Relaxed crystal structures

Y10NiAl3 (P63/mmc), relaxed in r2SCAN:
{"group": "P6_3/mmc", "cell": {"a": 9.697, "c": 9.459}, "sites": [["Y", "2a", 0, 0, 0], ["Y", "6h", 0.5438, 0.0876, 0.25], ["Y", "12k", 0.2076, 0.4152, 0.064], ["Ni", "2c", "1/3", "2/3", 0.25], ["Al", "6h", 0.8829, 0.7658, 0.25]]}

Ni6AlGe (P4/mmm), relaxed in r2SCAN:
{"group": "P4/mmm", "cell": {"a": 3.526, "c": 7.064}, "sites": [["Ni", "1a", 0, 0, 0], ["Ni", "1b", 0, 0, 0.5], ["Ni", "4i", 0, 0.5, 0.2499], ["Al", "1c", 0.5, 0.5, 0], ["Ge", "1d", 0.5, 0.5, 0.5]]}
